Relaxed point defects in In4GeS4 (Pa-3)

Each is one defect in a periodic cell, named by the atoms that it adds and removes. Nearby atoms may have rearranged, and its site needn't be the most stable one. Unless it was free, the lattice is the bulk crystal's, which may come from another functional.

Mg in place of one Ge atom (Ge7In32MgS32, charge -2), relaxed in r2SCAN:
72
Lattice="12.3045 0 0 0 12.3045 0 0 0 12.3045" pbc="T T T"
In 11.538 2.737 0.397
In 6.856 8.95 0.423
In 8.912 5.719 0.723
In 9.54 11.911 0.779
S 9.063 2.106 0.917
S 11.317 5.231 0.906
S 9.231 8.242 0.934
S 7.088 11.368 0.938
Ge 4.897 7.399 1.243
In 1.423 1.413 1.431
S 5.298 3.066 2.096
S 0.924 9.052 2.099
In 0.391 11.519 2.737
In 5.754 5.426 2.76
In 3.366 8.874 2.778
Mg 2.985 2.988 2.976
S 4.068 11.321 3.048
S 2.1 5.3 3.059
S 8.264 5.258 3.135
S 10.131 11.308 3.165
In 11.902 5.41 3.313
In 8.88 2.783 3.359
In 9.506 8.873 3.397
In 6.579 11.547 3.375
S 11.327 3.056 4.061
S 7.055 9.155 4.074
Ge 7.404 1.245 4.886
Ge 11.066 7.372 4.872
S 5.207 5.2 5.195
S 0.91 11.31 5.228
S 3.065 2.101 5.292
S 3.148 8.259 5.255
In 2.77 5.748 5.418
In 3.318 11.903 5.399
In 5.426 2.762 5.74
In 0.734 8.903 5.721
In 11.548 3.388 6.573
In 6.869 9.539 6.593
In 8.95 0.434 6.852
In 9.532 6.601 6.863
S 11.37 0.951 7.079
S 9.155 4.083 7.055
S 7.095 7.101 7.091
S 9.257 10.217 7.094
Ge 1.252 4.892 7.392
Ge 4.874 11.071 7.365
S 0.944 9.228 8.243
S 5.26 3.142 8.252
In 5.721 0.733 8.905
In 2.786 3.368 8.873
In 0.435 6.851 8.945
In 3.406 9.511 8.876
S 2.11 0.927 9.064
S 8.244 0.939 9.229
S 4.081 7.059 9.15
S 10.218 7.095 9.25
In 11.91 0.786 9.534
In 8.883 3.401 9.507
In 6.597 6.865 9.526
In 9.571 9.569 9.565
S 11.316 3.171 10.135
S 7.098 9.254 10.208
Ge 7.373 4.875 11.06
Ge 11.093 11.091 11.087
S 5.228 0.914 11.312
S 3.059 4.065 11.321
S 3.168 10.138 11.311
S 0.955 7.079 11.364
In 2.737 0.4 11.532
In 3.39 6.574 11.545
In 5.414 3.318 11.899
In 0.785 9.533 11.901

Mg in place of one Ge atom (Ge7In32MgS32), loosely relaxed in r2SCAN:
72
Lattice="12.3045 0 0 0 12.3045 0 0 0 12.3045" pbc="T T T"
In 11.882 2.758 0.503
In 6.865 8.941 0.456
In 8.881 5.769 0.721
In 9.519 11.95 0.708
S 9.242 2.144 0.805
S 11.266 5.289 0.927
S 9.243 8.29 0.945
S 7.075 11.38 0.954
Ge 4.876 7.332 1.176
S 5.367 2.812 1.946
In 3.37 1.046 2.075
S 0.893 9.441 2.086
In 3.241 8.752 2.64
In 5.577 5.262 2.657
In 0.525 11.911 2.913
S 1.885 4.923 3.036
S 8.104 5.19 3.056
S 4.229 11.134 3.133
S 10.227 11.463 3.095
In 8.747 2.738 3.166
Mg 1.051 2.635 3.337
In 11.747 5.57 3.312
In 9.632 9.005 3.371
In 6.788 11.519 3.411
S 7.17 9.14 4.059
S 11.146 3.203 4.192
S 3.088 1.843 4.659
Ge 7.444 1.26 4.877
Ge 11.012 7.454 4.937
S 5.106 5.149 5.097
S 3.055 8.125 5.107
In 2.658 5.618 5.323
S 0.939 11.277 5.37
In 5.358 2.728 5.537
In 3.346 11.709 5.481
In 0.73 8.862 5.773
In 6.913 9.521 6.553
In 9.016 0.482 6.839
In 11.472 3.468 6.773
In 9.471 6.606 6.878
S 11.439 1.001 7.086
S 9.085 4.109 7.12
S 7.033 7.09 7.053
S 9.268 10.255 7.09
Ge 1.226 4.933 7.426
Ge 4.945 11.018 7.407
S 5.096 3.073 8.038
S 0.972 9.249 8.282
In 5.798 0.775 8.754
In 2.714 3.396 8.926
In 0.416 6.898 8.989
In 3.414 9.568 8.954
S 4.045 7.106 9.137
S 8.291 1.007 9.187
S 10.197 7.131 9.248
S 2.074 0.962 9.339
In 6.556 6.925 9.495
In 9.524 9.584 9.549
In 11.827 0.809 9.568
In 8.934 3.458 9.593
S 11.375 3.204 10.174
S 7.07 9.29 10.227
Ge 7.395 4.986 11.024
Ge 11.032 11.098 11.043
S 5.432 0.945 11.173
S 3.106 4.034 11.341
S 0.943 7.132 11.416
S 3.132 10.245 11.396
In 3.367 6.555 11.5
In 3.014 0.498 11.609
In 5.528 3.352 11.789
In 0.723 9.596 11.863

Mg in place of one Ge atom (Ge7In32MgS32, charge +2), loosely relaxed in r2SCAN:
72
Lattice="12.3045 0 0 0 12.3045 0 0 0 12.3045" pbc="T T T"
In 11.901 2.663 0.385
In 6.946 9.008 0.367
In 9.055 5.729 0.528
In 9.585 12.114 0.71
S 11.432 5.238 0.802
S 9.202 2.274 0.87
S 7.196 11.418 0.907
S 9.307 8.274 0.983
Ge 4.959 7.481 1.165
S 1.002 8.696 1.9
S 5.49 3.065 1.959
In 3.022 2.385 2.164
In 5.665 5.465 2.658
In 3.437 8.902 2.727
S 2.234 4.91 2.812
S 4.177 11.31 2.938
S 8.262 5.376 2.982
In 12.105 5.45 3.13
S 10.252 11.692 3.2
In 8.894 2.822 3.29
In 6.718 11.531 3.314
In 8.984 7.906 3.439
In 11.738 9.783 3.36
S 11.331 3.115 4.12
S 6.922 9.108 4.096
Mg 11.861 0.744 4.584
Ge 7.405 1.273 4.821
S 2.962 1.986 4.764
Ge 11.215 7.343 4.869
S 1.052 11.143 4.889
S 5.265 5.183 5.102
S 3.122 8.095 5.139
In 2.806 5.531 5.217
In 3.496 11.872 5.268
In 5.324 2.737 5.526
In 0.921 8.849 5.981
In 6.846 9.583 6.618
In 8.893 0.479 6.845
In 11.516 3.529 6.773
S 9.112 4.179 6.925
In 9.526 6.675 6.904
S 11.396 1.004 7.019
S 7.088 7.147 7.023
S 9.262 10.268 7.021
Ge 1.316 4.961 7.324
Ge 4.878 11.149 7.39
S 5.115 3.151 8.031
S 0.953 9.41 8.357
In 5.715 0.859 8.838
In 2.745 3.467 8.941
In 0.522 6.927 8.906
In 3.431 9.778 9.087
S 8.245 1.041 9.182
S 10.293 7.199 9.213
S 4.071 7.304 9.169
In 8.897 3.497 9.402
In 6.569 7.014 9.463
In 9.581 9.658 9.487
In 11.916 0.876 9.632
S 2.122 1.082 9.555
S 11.336 3.283 9.943
S 7.14 9.372 10.166
Ge 7.461 5.044 10.899
Ge 11.046 11.152 11.055
S 5.413 1.039 11.286
S 3.192 4.169 11.34
S 0.997 7.193 11.299
In 3.424 6.677 11.527
S 3.108 10.469 11.542
In 5.616 3.46 11.761
In 0.748 9.642 11.818
In 3 0.767 11.973

Mg in place of one Ge atom (Ge7In32MgS32, charge +4), loosely relaxed in r2SCAN:
72
Lattice="12.3045 0 0 0 12.3045 0 0 0 12.3045" pbc="T T T"
In 11.929 2.244 0.167
In 6.992 8.928 0.342
Mg 1.385 5.337 0.605
In 9.038 5.673 0.572
In 9.466 11.759 0.622
S 9.516 1.932 0.92
S 9.355 8.168 0.928
S 7.041 11.365 0.852
S 11.424 4.767 0.987
Ge 5.037 7.448 1.24
S 5.449 3.057 2.048
S 1.023 8.954 2.034
In 6.049 5.477 2.661
In 3.518 8.929 2.776
S 8.494 5.132 3.035
S 2.023 5.324 3.015
S 3.977 11.409 2.98
S 10.033 11.232 3.091
In 0.075 10.796 3.23
In 6.511 11.553 3.297
In 9.063 2.611 3.358
In 9.351 8.719 3.425
In 3.489 3.379 3.475
In 11.728 5.29 3.478
S 6.934 9.14 4.028
S 11.487 2.891 4.083
Ge 7.439 1.171 4.858
Ge 11.02 7.365 4.948
S 5.016 4.964 4.975
S 3.15 8.355 5.266
S 3.092 2.009 5.449
S 0.953 11.341 5.374
In 3.45 11.779 5.399
In 2.776 5.948 5.64
In 0.711 8.866 5.904
In 5.572 2.642 5.993
In 11.503 3.257 6.582
In 6.815 9.427 6.582
In 8.814 0.295 6.915
In 9.477 6.472 6.897
S 11.248 0.823 6.993
S 7.022 6.954 6.955
S 9.222 10.087 7.018
S 9.138 3.963 7.07
Ge 1.143 4.858 7.395
Ge 4.917 11.055 7.448
S 5.222 3.139 8.424
S 0.866 9.212 8.371
In 2.718 3.384 8.839
In 0.341 6.799 8.954
S 4.091 7.205 9.029
In 3.318 9.689 8.986
In 5.632 0.683 9.106
S 2.022 0.957 9.059
S 8.172 0.837 9.319
S 10.155 6.983 9.302
In 11.805 0.628 9.37
In 6.616 6.835 9.407
In 8.9 3.27 9.53
In 9.529 9.456 9.457
S 11.391 3.035 10.095
S 7.096 9.206 10.14
Ge 7.408 4.858 10.974
Ge 10.983 10.996 10.959
S 1.121 7.168 11.344
S 3.03 4.233 11.369
In 3.675 6.781 11.394
S 2.966 10.447 11.438
In 2.365 0.691 11.533
S 4.891 0.975 11.501
In 5.42 3.364 11.829
In 0.663 9.598 11.865

Mg in place of one Ge atom (Ge7In32MgS32, charge -1, atomic moments summing to 0.4 μB), relaxed in r2SCAN:
72
Lattice="12.3045 0 0 0 12.3045 0 0 0 12.3045" pbc="T T T"
In 11.499 2.881 0.391
In 6.856 8.958 0.426
In 8.878 5.753 0.728
In 9.545 11.914 0.779
S 9.1 2.121 0.918
S 11.302 5.312 0.923
S 9.231 8.265 0.943
S 7.098 11.377 0.946
In 1.222 1.225 1.217
Ge 4.9 7.394 1.235
S 5.234 3.035 2.049
S 0.928 9.092 2.103
In 5.72 5.398 2.742
In 3.377 8.872 2.768
Mg 2.951 2.962 2.935
In 0.399 11.491 2.863
S 2.062 5.242 3.019
S 4.062 11.324 3.036
S 8.23 5.24 3.121
S 10.153 11.33 3.169
In 11.87 5.426 3.346
In 8.873 2.777 3.368
In 9.509 8.889 3.405
In 6.576 11.554 3.377
S 11.322 3.056 4.048
S 7.062 9.169 4.074
Ge 7.395 1.243 4.89
Ge 11.052 7.389 4.896
S 3.032 2.064 5.215
S 5.19 5.188 5.177
S 3.136 8.23 5.231
S 0.93 11.306 5.295
In 2.756 5.721 5.384
In 3.354 11.873 5.405
In 5.396 2.753 5.705
In 0.741 8.88 5.741
In 11.55 3.394 6.563
In 6.888 9.531 6.591
In 8.954 0.441 6.854
In 9.526 6.603 6.883
S 11.377 0.964 7.088
S 9.161 4.089 7.056
S 7.088 7.094 7.084
S 9.269 10.225 7.102
Ge 1.245 4.899 7.38
Ge 4.898 11.058 7.372
S 5.242 3.135 8.215
S 0.953 9.235 8.254
In 5.746 0.742 8.869
In 2.78 3.381 8.861
In 0.437 6.859 8.942
In 3.413 9.515 8.877
S 2.116 0.933 9.09
S 8.258 0.954 9.229
S 4.084 7.068 9.153
S 10.221 7.108 9.264
In 11.911 0.789 9.537
In 8.891 3.414 9.503
In 6.599 6.89 9.52
In 9.577 9.576 9.567
S 11.334 3.183 10.145
S 7.111 9.274 10.211
Ge 7.385 4.902 11.043
Ge 11.098 11.099 11.09
S 5.302 0.933 11.295
S 3.055 4.063 11.31
S 3.178 10.158 11.32
S 0.964 7.094 11.363
In 2.872 0.404 11.489
In 3.393 6.577 11.541
In 5.423 3.355 11.858
In 0.788 9.542 11.897

Mg in place of one Ge atom (Ge7In32MgS32, charge +1, atomic moments summing to 0.6 μB), loosely relaxed in r2SCAN:
72
Lattice="12.3045 0 0 0 12.3045 0 0 0 12.3045" pbc="T T T"
In 6.855 8.929 0.436
In 11.628 2.821 0.528
In 8.883 5.779 0.722
In 9.497 11.878 0.702
S 9.193 2.1 0.852
S 11.3 5.301 0.943
S 9.247 8.288 0.937
S 7.053 11.366 0.952
Ge 4.87 7.336 1.171
S 5.543 2.844 1.931
In 3.586 1.149 2.048
S 0.884 9.453 2.076
In 3.245 8.771 2.634
In 5.621 5.305 2.668
In 0.406 11.908 2.835
S 1.892 4.934 3.042
S 8.148 5.232 3.076
S 4.233 11.151 3.098
S 10.15 11.436 3.11
In 8.696 2.762 3.225
Mg 1.058 2.652 3.345
In 11.768 5.588 3.358
In 9.599 8.964 3.377
In 6.804 11.488 3.416
S 7.143 9.106 4.055
S 11.14 3.206 4.18
S 3.104 1.834 4.563
Ge 7.433 1.227 4.904
Ge 11.013 7.475 4.96
S 5.117 5.152 5.095
S 3.044 8.144 5.099
In 2.674 5.631 5.332
S 0.934 11.332 5.284
In 3.355 11.699 5.44
In 5.365 2.736 5.537
In 0.727 8.916 5.752
In 6.911 9.51 6.55
In 11.505 3.47 6.735
In 9.042 0.474 6.851
In 9.475 6.602 6.893
S 7.037 7.077 7.047
S 11.467 1.007 7.107
S 9.126 4.101 7.143
S 9.272 10.248 7.081
Ge 1.245 4.935 7.439
Ge 4.943 11.022 7.394
S 5.075 3.066 8.03
S 0.982 9.292 8.262
In 5.814 0.778 8.732
In 2.706 3.386 8.962
In 0.429 6.933 8.958
In 3.428 9.562 8.95
S 4.05 7.096 9.142
S 8.31 1 9.192
S 10.212 7.126 9.253
S 2.096 0.951 9.412
In 6.563 6.931 9.484
In 9.519 9.569 9.534
In 11.851 0.76 9.575
In 8.961 3.441 9.6
S 7.068 9.297 10.215
S 11.414 3.148 10.262
Ge 7.427 4.997 11.005
Ge 11.032 11.065 11.039
S 5.496 0.961 11.162
S 3.113 4.016 11.383
S 0.944 7.127 11.392
S 3.153 10.218 11.409
In 3.364 6.544 11.502
In 3.113 0.445 11.637
In 5.552 3.377 11.754
In 0.731 9.583 11.856

Mg in place of one Ge atom (Ge7In32MgS32, charge +3, atomic moments summing to 0.6 μB), relaxed in r2SCAN:
72
Lattice="12.3045 0 0 0 12.3045 0 0 0 12.3045" pbc="T T T"
In 11.596 2.923 0.264
In 6.938 9.021 0.357
In 9.008 5.794 0.529
In 9.615 12.024 0.71
S 11.433 5.353 0.821
S 9.219 2.223 0.894
S 7.207 11.432 0.896
S 9.309 8.303 0.998
Ge 4.963 7.488 1.166
S 1.019 8.659 1.9
S 5.478 3.068 1.955
In 3.013 2.417 2.202
In 5.661 5.472 2.663
In 3.451 8.918 2.731
S 2.24 4.933 2.821
S 4.186 11.33 2.926
S 8.265 5.373 2.98
In 12.128 5.475 3.185
S 10.242 11.653 3.201
In 8.878 2.839 3.344
In 11.755 9.763 3.344
In 6.722 11.526 3.306
In 8.983 7.914 3.457
S 11.358 3.09 4.054
S 6.916 9.108 4.094
Mg 11.841 0.705 4.592
Ge 7.391 1.26 4.837
S 2.964 1.999 4.787
Ge 11.212 7.361 4.894
S 1.07 11.145 4.853
S 5.283 5.191 5.108
S 3.145 8.116 5.148
In 2.833 5.562 5.228
In 3.513 11.882 5.267
In 5.324 2.747 5.541
In 0.94 8.873 5.978
In 6.861 9.588 6.615
In 11.566 3.546 6.652
In 8.883 0.47 6.862
S 9.167 4.163 6.948
In 9.535 6.669 6.924
S 11.391 1.029 7.015
S 7.104 7.147 7.015
S 9.283 10.264 7.024
Ge 1.333 4.978 7.32
Ge 4.892 11.151 7.389
S 5.146 3.159 8.047
S 0.959 9.433 8.353
In 5.711 0.854 8.855
In 2.769 3.48 8.922
In 0.529 6.95 8.885
In 3.443 9.782 9.083
S 8.252 1.023 9.204
S 10.305 7.189 9.229
S 4.08 7.307 9.16
In 8.894 3.47 9.406
In 6.576 7.019 9.45
S 2.145 1.086 9.525
In 9.591 9.642 9.485
In 11.962 0.788 9.565
S 11.362 3.205 10.018
S 7.153 9.372 10.159
Ge 7.46 5.04 10.889
Ge 11.087 11.112 11.046
S 5.396 1.048 11.308
S 3.181 4.179 11.326
S 1.018 7.182 11.276
In 3.443 6.686 11.518
S 3.128 10.473 11.544
In 5.592 3.478 11.756
In 0.784 9.616 11.827
In 2.985 0.771 11.956
